Relaxed structures from a DFT study of CHCCH adsorbed on Rh(111)

They can include metastable forms and reference structures, such as a clean host or a free molecule. Learned potentials proposed many of the starting structures, and made any amorphous part.

A slab (C3H2Rh64), relaxed in rev-vdW-DF2 with the first 32 atoms held:
69
Lattice="10.7803 0 0 -5.3901 9.336 0 0 0 25" pbc="T T F"
Rh 0 1.556 6
Rh 2.695 1.556 6
Rh 5.39 1.556 6
Rh 8.085 1.556 6
Rh -1.347 3.89 6
Rh 1.347 3.89 6
Rh 4.043 3.89 6
Rh 6.738 3.89 6
Rh -2.695 6.224 6
Rh 0 6.224 6
Rh 2.695 6.224 6
Rh 5.39 6.224 6
Rh -4.043 8.558 6
Rh -1.348 8.558 6
Rh 1.348 8.558 6
Rh 4.043 8.558 6
Rh 1.347 0.778 8.2
Rh 4.043 0.778 8.2
Rh 6.738 0.778 8.2
Rh 9.433 0.778 8.2
Rh 0 3.112 8.2
Rh 2.695 3.112 8.2
Rh 5.39 3.112 8.2
Rh 8.085 3.112 8.2
Rh -1.347 5.446 8.2
Rh 1.347 5.446 8.2
Rh 4.043 5.446 8.2
Rh 6.738 5.446 8.2
Rh -2.695 7.78 8.2
Rh 0 7.78 8.2
Rh 2.695 7.78 8.2
Rh 5.39 7.78 8.2
Rh 2.687 0.005 10.364
Rh 8.077 0.002 10.369
Rh 10.766 0.01 10.366
Rh -1.347 2.345 10.375
Rh 1.337 2.345 10.38
Rh 4.035 2.342 10.361
Rh 6.737 2.339 10.362
Rh -2.686 4.668 10.376
Rh -0.007 4.671 10.362
Rh 2.688 4.683 10.367
Rh 5.386 4.674 10.369
Rh -4.045 7.005 10.362
Rh -1.347 7.001 10.36
Rh 1.345 6.994 10.383
Rh 4.03 7.002 10.373
Rh -0.004 9.332 10.366
Rh 2.696 1.543 12.53
Rh -0.008 1.555 12.53
Rh 5.39 1.551 12.524
Rh 8.088 1.574 12.533
Rh 4.094 3.872 12.535
Rh 6.73 3.889 12.531
Rh 5.379 6.232 12.527
Rh -2.756 6.259 12.521
Rh -4.064 8.572 12.527
Rh -1.366 8.576 12.532
Rh 1.336 8.58 12.536
Rh 4.021 8.551 12.533
Rh 1.413 3.846 12.603
Rh -0.061 6.267 12.601
Rh -1.375 3.896 12.666
Rh 2.701 6.233 12.67
C 0.673 5.047 14.137
C -0.706 5.007 14.226
C 2.046 5.111 14.231
H 2.664 4.81 15.083
H -1.309 5.315 15.086

A slab (C3H2Rh64), relaxed in rev-vdW-DF2 with the first 32 atoms held:
69
Lattice="10.7803 0 0 -5.3901 9.336 0 0 0 25" pbc="T T F"
Rh 0 1.556 6
Rh 2.695 1.556 6
Rh 5.39 1.556 6
Rh 8.085 1.556 6
Rh -1.347 3.89 6
Rh 1.347 3.89 6
Rh 4.043 3.89 6
Rh 6.738 3.89 6
Rh -2.695 6.224 6
Rh 0 6.224 6
Rh 2.695 6.224 6
Rh 5.39 6.224 6
Rh -4.043 8.558 6
Rh -1.348 8.558 6
Rh 1.348 8.558 6
Rh 4.043 8.558 6
Rh 1.347 0.778 8.2
Rh 4.043 0.778 8.2
Rh 6.738 0.778 8.2
Rh 9.433 0.778 8.2
Rh 0 3.112 8.2
Rh 2.695 3.112 8.2
Rh 5.39 3.112 8.2
Rh 8.085 3.112 8.2
Rh -1.347 5.446 8.2
Rh 1.347 5.446 8.2
Rh 4.043 5.446 8.2
Rh 6.738 5.446 8.2
Rh -2.695 7.78 8.2
Rh 0 7.78 8.2
Rh 2.695 7.78 8.2
Rh 5.39 7.78 8.2
Rh 0.004 0.012 10.38
Rh 2.688 0.013 10.37
Rh 5.38 0.005 10.361
Rh 8.083 0.01 10.364
Rh -1.348 2.349 10.369
Rh 1.345 2.338 10.361
Rh 4.025 2.332 10.375
Rh 6.733 2.338 10.368
Rh -2.691 4.669 10.368
Rh -0.006 4.66 10.38
Rh 2.688 4.668 10.364
Rh 5.385 4.671 10.363
Rh -4.038 7.011 10.37
Rh -1.35 7.005 10.373
Rh 1.341 7 10.364
Rh 4.039 7.008 10.362
Rh 8.023 1.544 12.531
Rh 5.388 1.552 12.532
Rh 4.081 3.917 12.518
Rh 6.729 3.9 12.526
Rh -2.688 6.219 12.539
Rh 2.697 6.24 12.527
Rh 5.396 6.236 12.529
Rh -0.004 6.25 12.534
Rh 4.033 8.546 12.527
Rh -4.047 8.557 12.528
Rh -1.363 8.576 12.539
Rh 1.339 8.553 12.527
Rh -0.072 1.517 12.603
Rh 1.387 3.93 12.598
Rh 2.716 1.557 12.671
Rh -1.373 3.909 12.679
C 0.661 2.717 14.14
C 2.039 2.668 14.227
C -0.713 2.785 14.233
H -1.332 2.483 15.083
H 2.646 2.978 15.084

A slab (C3H2Rh64), relaxed in rev-vdW-DF2 with the first 32 atoms held:
69
Lattice="10.7803 0 0 -5.3901 9.336 0 0 0 25" pbc="T T F"
Rh 0 1.556 6
Rh 2.695 1.556 6
Rh 5.39 1.556 6
Rh 8.085 1.556 6
Rh -1.347 3.89 6
Rh 1.347 3.89 6
Rh 4.043 3.89 6
Rh 6.738 3.89 6
Rh -2.695 6.224 6
Rh 0 6.224 6
Rh 2.695 6.224 6
Rh 5.39 6.224 6
Rh -4.043 8.558 6
Rh -1.348 8.558 6
Rh 1.348 8.558 6
Rh 4.043 8.558 6
Rh 1.347 0.778 8.2
Rh 4.043 0.778 8.2
Rh 6.738 0.778 8.2
Rh 9.433 0.778 8.2
Rh 0 3.112 8.2
Rh 2.695 3.112 8.2
Rh 5.39 3.112 8.2
Rh 8.085 3.112 8.2
Rh -1.347 5.446 8.2
Rh 1.347 5.446 8.2
Rh 4.043 5.446 8.2
Rh 6.738 5.446 8.2
Rh -2.695 7.78 8.2
Rh 0 7.78 8.2
Rh 2.695 7.78 8.2
Rh 5.39 7.78 8.2
Rh 8.076 0 10.361
Rh -1.353 2.343 10.361
Rh 1.341 2.337 10.371
Rh 4.036 2.333 10.365
Rh 6.728 2.339 10.365
Rh -2.698 4.684 10.388
Rh -0.01 4.677 10.365
Rh 2.686 4.671 10.363
Rh 5.385 4.671 10.365
Rh -4.034 6.998 10.383
Rh -1.343 7.012 10.351
Rh 1.336 7.005 10.366
Rh 4.038 7.003 10.369
Rh -5.388 9.334 10.36
Rh -2.698 9.332 10.366
Rh -0.006 9.33 10.372
Rh -0.009 1.561 12.527
Rh 2.691 1.56 12.535
Rh 5.375 1.559 12.533
Rh 8.077 1.559 12.526
Rh -1.354 3.855 12.526
Rh 1.339 3.897 12.537
Rh 4.032 3.893 12.53
Rh 6.719 3.884 12.531
Rh 2.683 6.226 12.534
Rh 5.368 6.222 12.531
Rh -4.089 8.585 12.527
Rh 1.369 8.577 12.527
Rh 4.032 8.563 12.527
Rh -2.714 6.223 12.593
Rh 0.02 6.211 12.623
Rh -1.36 8.592 12.624
C -1.273 7.051 13.962
H -2.329 6.459 14.277
C -0.739 7.357 15.22
C -0.267 7.631 16.312
H 0.165 7.88 17.259
